Relaxed surfaces of Yb3Ni7B2 (P63/mmc)

Miller indices refer to the conventional cell with roughly a = 5.0 Å, c = 14.0 Å. A slab's termination, or an adsorbate's site, needn't be the most stable one. Unless it was free, the lattice is the bulk crystal's, which may come from another functional.

A (0001) slab with C added as an adsorbate (8 B, 1 C, 28 Ni and 12 Yb atoms), relaxed in RPBE with the first 39 atoms held:
49
Lattice="5.1383 0 0 0 8.9021 0 0 0 29.6619" pbc="T T F"
Ni 2.569 4.467 6.63
Yb 0 3.097 6.698
Yb 2.569 7.326 6.762
Ni 1.286 0.732 8.572
Ni 3.853 0.732 8.572
Ni 2.569 2.967 8.568
Ni 1.291 5.201 8.59
Ni 3.847 5.201 8.59
Ni 0 7.425 8.592
B 0 0.008 9.949
Yb 0 2.954 9.93
B 2.569 1.475 9.969
B 2.569 4.441 9.985
B 0 5.944 9.988
Yb 2.569 7.432 9.956
Ni 1.271 0.737 11.408
Ni 3.867 0.737 11.408
Ni 2.569 2.973 11.398
Ni 1.295 5.184 11.4
Ni 3.843 5.184 11.4
Ni 0 7.44 11.412
Yb 0 2.966 13.076
Yb 2.569 7.42 13.089
Ni 0 0.001 13.59
Ni 2.569 4.45 13.572
Yb 2.569 1.485 14.086
Yb 0 5.933 14.073
Ni 2.569 5.913 15.75
Ni 0 1.478 15.764
Ni 1.298 3.714 15.754
Ni 3.84 3.714 15.754
Ni 1.274 8.169 15.762
Ni 3.864 8.169 15.762
B 0 0.01 17.177
Yb 2.569 1.497 17.232
B 0 2.976 17.193
B 2.569 4.443 17.213
Yb 0 5.921 17.206
B 2.569 7.409 17.174
Ni 1.345 8.163 18.47
Ni 0.007 1.459 18.638
Ni 1.269 3.703 18.587
Ni 3.826 3.702 18.576
Ni 3.891 8.148 18.567
Ni 2.429 5.994 18.8
C 1.574 7.18 20.084
Yb 2.668 1.009 20.544
Yb 4.818 5.616 20.544
Ni 0.273 8.365 20.573

A (0001) slab with C added as an adsorbate (8 B, 1 C, 28 Ni and 12 Yb atoms), relaxed in RPBE with the first 39 atoms held:
49
Lattice="5.1383 0 0 0 8.9021 0 0 0 29.6619" pbc="T T F"
Ni 2.569 4.467 6.63
Yb 0 3.097 6.698
Yb 2.569 7.326 6.762
Ni 1.286 0.732 8.572
Ni 3.853 0.732 8.572
Ni 2.569 2.967 8.568
Ni 1.291 5.201 8.59
Ni 3.847 5.201 8.59
Ni 0 7.425 8.592
B 0 0.008 9.949
Yb 0 2.954 9.93
B 2.569 1.475 9.969
B 2.569 4.441 9.985
B 0 5.944 9.988
Yb 2.569 7.432 9.956
Ni 1.271 0.737 11.408
Ni 3.867 0.737 11.408
Ni 2.569 2.973 11.398
Ni 1.295 5.184 11.4
Ni 3.843 5.184 11.4
Ni 0 7.44 11.412
Yb 0 2.966 13.076
Yb 2.569 7.42 13.089
Ni 0 0.001 13.59
Ni 2.569 4.45 13.572
Yb 2.569 1.485 14.086
Yb 0 5.933 14.073
Ni 2.569 5.913 15.75
Ni 0 1.478 15.764
Ni 1.298 3.714 15.754
Ni 3.84 3.714 15.754
Ni 1.274 8.169 15.762
Ni 3.864 8.169 15.762
B 0 0.01 17.177
Yb 2.569 1.497 17.232
B 0 2.976 17.193
B 2.569 4.443 17.213
Yb 0 5.921 17.206
B 2.569 7.409 17.174
Ni 0 1.541 18.563
Ni 1.294 3.723 18.613
Ni 3.845 3.723 18.613
Ni 2.569 5.927 18.589
Ni 1.27 8.143 18.583
Ni 3.869 8.143 18.583
C 0 1.861 20.382
Yb 0 5.934 20.42
Ni 0 0.094 20.56
Yb 2.569 1.552 20.582

A (0001) slab with C added as an adsorbate (8 B, 1 C, 28 Ni and 12 Yb atoms), relaxed in RPBE with the first 39 atoms held:
49
Lattice="5.1383 0 0 0 8.9021 0 0 0 29.6619" pbc="T T F"
Ni 2.569 4.467 6.63
Yb 0 3.097 6.698
Yb 2.569 7.326 6.762
Ni 1.286 0.732 8.572
Ni 3.853 0.732 8.572
Ni 2.569 2.967 8.568
Ni 1.291 5.201 8.59
Ni 3.847 5.201 8.59
Ni 0 7.425 8.592
B 0 0.008 9.949
Yb 0 2.954 9.93
B 2.569 1.475 9.969
B 2.569 4.441 9.985
B 0 5.944 9.988
Yb 2.569 7.432 9.956
Ni 1.271 0.737 11.408
Ni 3.867 0.737 11.408
Ni 2.569 2.973 11.398
Ni 1.295 5.184 11.4
Ni 3.843 5.184 11.4
Ni 0 7.44 11.412
Yb 0 2.966 13.076
Yb 2.569 7.42 13.089
Ni 0 0.001 13.59
Ni 2.569 4.45 13.572
Yb 2.569 1.485 14.086
Yb 0 5.933 14.073
Ni 2.569 5.913 15.75
Ni 0 1.478 15.764
Ni 1.298 3.714 15.754
Ni 3.84 3.714 15.754
Ni 1.274 8.169 15.762
Ni 3.864 8.169 15.762
B 0 0.01 17.177
Yb 2.569 1.497 17.232
B 0 2.976 17.193
B 2.569 4.443 17.213
Yb 0 5.921 17.206
B 2.569 7.409 17.174
Ni 5.133 1.528 18.497
Ni 1.278 8.121 18.549
Ni 3.866 3.771 18.561
Ni 2.571 5.923 18.582
Ni 3.87 8.17 18.594
Ni 1.298 3.597 18.816
C 0.901 2.194 20.056
Yb 0.061 6.123 20.408
Ni 0.799 0.467 20.535
Yb 3.34 1.81 20.695

A (0001) slab (8 B, 28 Ni and 12 Yb atoms), relaxed in RPBE with the first 39 atoms held:
48
Lattice="5.1383 0 0 0 8.9021 0 0 0 29.6619" pbc="T T F"
Ni 2.569 4.467 6.63
Yb 0 3.097 6.698
Yb 2.569 7.326 6.762
Ni 1.286 0.732 8.572
Ni 3.853 0.732 8.572
Ni 2.569 2.967 8.568
Ni 1.291 5.201 8.59
Ni 3.847 5.201 8.59
Ni 0 7.425 8.592
B 0 0.008 9.949
Yb 0 2.954 9.93
B 2.569 1.475 9.969
B 2.569 4.441 9.985
B 0 5.944 9.988
Yb 2.569 7.432 9.956
Ni 1.271 0.737 11.408
Ni 3.867 0.737 11.408
Ni 2.569 2.973 11.398
Ni 1.295 5.184 11.4
Ni 3.843 5.184 11.4
Ni 0 7.44 11.412
Yb 0 2.966 13.076
Yb 2.569 7.42 13.089
Ni 0 0.001 13.59
Ni 2.569 4.45 13.572
Yb 2.569 1.485 14.086
Yb 0 5.933 14.073
Ni 2.569 5.913 15.75
Ni 0 1.478 15.764
Ni 1.298 3.714 15.754
Ni 3.84 3.714 15.754
Ni 1.274 8.169 15.762
Ni 3.864 8.169 15.762
B 0 0.01 17.177
Yb 2.569 1.497 17.232
B 0 2.976 17.193
B 2.569 4.443 17.213
Yb 0 5.921 17.206
B 2.569 7.409 17.174
Ni 0 1.484 18.596
Ni 1.282 3.719 18.59
Ni 3.855 3.719 18.59
Ni 2.569 5.928 18.569
Ni 1.277 8.151 18.572
Ni 3.861 8.151 18.571
Yb 5.132 6.021 20.401
Yb 2.571 1.348 20.464
Ni 0.001 8.879 20.532
